Relaxed surfaces of Sb3As6Bi (R3m)

Miller indices refer to the conventional cell with roughly a = 4.0 Å, c = 52.2 Å. A slab's termination, or an adsorbate's site, needn't be the most stable one. Unless it was free, the lattice is the bulk crystal's, which may come from another functional.

A (0001) slab (6 As, 1 Bi and 3 Sb atoms), relaxed in r2SCAN+rVV10 with the first 4 atoms held:
10
Lattice="4.0147 0 0 -2.0074 3.4769 0 0 0 30.1696" pbc="T T F"
As 0 0 11.96
Sb 0 2.318 14.149
As 2.007 1.159 15.555
Sb 0 0 17.839
Bi 0 0 7.215
As 0 2.318 8.73
As 2.007 1.159 10.772
As 0 2.318 19.239
Sb 2.007 1.159 21.583
As 0 0 22.989

A (0001) slab (6 As, 1 Bi and 3 Sb atoms), relaxed in r2SCAN+rVV10 with the first 4 atoms held:
10
Lattice="4.0147 0 0 -2.0074 3.4769 0 0 0 30.4407" pbc="T T F"
As 0 0 12.33
Bi 0 2.318 14.885
As 2.007 1.159 16.397
As 0 0 18.424
Sb 0 0 7.196
As 0 2.318 8.608
Sb 2.007 1.159 10.932
As 0 2.318 19.612
Sb 2.007 1.159 21.863
As 0 0 23.268
